Relaxed surfaces of Al2Te3 (R-3m)

Miller indices refer to the conventional cell with roughly a = 4.0 Å, c = 29.8 Å. A slab's termination, or an adsorbate's site, needn't be the most stable one. Unless it was free, the lattice is the bulk crystal's, which may come from another functional.

A (0001) slab (4 Al and 6 Te atoms), relaxed in r2SCAN+D4 with the first 4 atoms held:
10
Lattice="4.0016 0 0 -2.0008 3.4655 0 0 0 30.6855" pbc="T T F"
Al 0 0 12.278
Te 2.001 1.155 13.643
Te 0 2.31 17.043
Al 0 0 18.407
Te 0 0 7.11
Al 2.001 1.155 8.474
Te 0 2.31 10.38
Te 2.001 1.155 20.306
Al 0 2.31 22.211
Te 0 0 23.576

A (01-15) slab (20 Al and 30 Te atoms), relaxed in r2SCAN+D4 with the first 20 atoms held:
50
Lattice="8.0032 0 0 2.0008 11.4729 0 0 0 29.2316" pbc="T T F"
Te 4.002 0.487 12.762
Te 8.003 0.487 12.762
Te 2.001 7.984 13.119
Te 6.002 7.984 13.119
Al 4.002 10.2 13.073
Al 8.003 10.2 13.073
Al 4.002 5.767 13.164
Al 8.003 5.767 13.164
Te 2.001 4.007 13.476
Te 6.002 4.007 13.476
Te 4.002 10.216 15.756
Te 8.003 10.216 15.756
Te 4.002 6.239 16.113
Te 8.003 6.239 16.113
Al 2.001 8.455 16.067
Al 6.002 8.455 16.067
Al 2.001 4.023 16.159
Al 6.002 4.023 16.159
Te 4.002 2.262 16.47
Te 8.003 2.262 16.47
Te 2.275 10.689 6.163
Te 6.242 7.795 6.899
Te 2.239 6.892 7.264
Al 8.654 9.02 7.303
Al 3.862 9.035 7.371
Te 5.703 1.69 8.955
Te 1.705 1.971 9.222
Al 5.937 7.301 9.621
Al 1.91 7.132 9.904
Te 8.748 9.538 9.936
Te 4.654 9.612 9.924
Al 7.726 0.642 10.131
Al 3.699 0.673 10.141
Te 3.99 5.639 10.428
Te 7.839 5.622 10.389
Te 2.012 8.584 18.804
Te 6.167 8.6 18.843
Al 4.279 2.108 19.1
Al 8.306 2.077 19.09
Te 1.348 4.61 19.307
Te 5.258 4.684 19.296
Al 4.092 7.09 19.328
Al 8.068 6.922 19.61
Te 2.297 0.778 20.01
Te 6.302 1.06 20.277
Al 2.14 5.187 21.861
Al 5.352 5.203 21.929
Te 3.764 7.33 21.967
Te 7.764 6.428 22.332
Te 3.727 3.533 23.069
